Relaxed surfaces of RbPd2P2 (C2/c)

Miller indices refer to the conventional cell with roughly a = 7.0 Å, b = 5.4 Å, c = 12.7 Å, beta = 99.1°. A slab's termination, or an adsorbate's site, needn't be the most stable one. Unless it was free, the lattice is the bulk crystal's, which may come from another functional.

A (001) slab (8 P, 8 Pd and 4 Rb atoms), relaxed in r2SCAN:
20
Lattice="5.4014 0 0 0 7.0293 0 0 0 28.3468" pbc="T T F"
Rb 3.747 0.982 8.306
P 3.612 4.948 10.287
P 0.92 1.394 10.363
Pd 2.721 2.776 11.023
Pd 0.008 3.563 10.978
Pd 5.401 6.288 11.083
Pd 2.688 0.045 11.218
P 4.506 1.433 11.829
P 1.794 4.9 11.773
Rb 1.626 1.829 14.193
Rb 4.327 5.165 14.154
P 1.805 5.56 16.518
P 4.494 2.093 16.574
Pd 5.388 6.948 17.129
Pd 2.7 0.705 17.264
Pd 0.02 4.217 17.323
Pd 2.709 3.43 17.369
P 3.62 5.6 17.983
P 0.911 2.046 18.059
Rb 1.046 6.012 20.041

A (001) slab (4 P, 4 Pd and 2 Rb atoms), relaxed in r2SCAN with the first 5 atoms held:
10
Lattice="4.4325 0 0 -1.1413 4.283 0 0 0 25.9849" pbc="T T F"
Rb 1.474 3.631 11.812
P 3.881 1.573 14.173
Pd 1.622 2.152 14.947
Pd -0.538 3.827 14.899
P 2.777 0.123 15.673
P 2.344 3.913 8.023
Pd 2.325 1.646 8.74
Pd 0.155 3.303 8.705
P 0.161 1.064 9.532
Rb -0.235 2.252 17.843
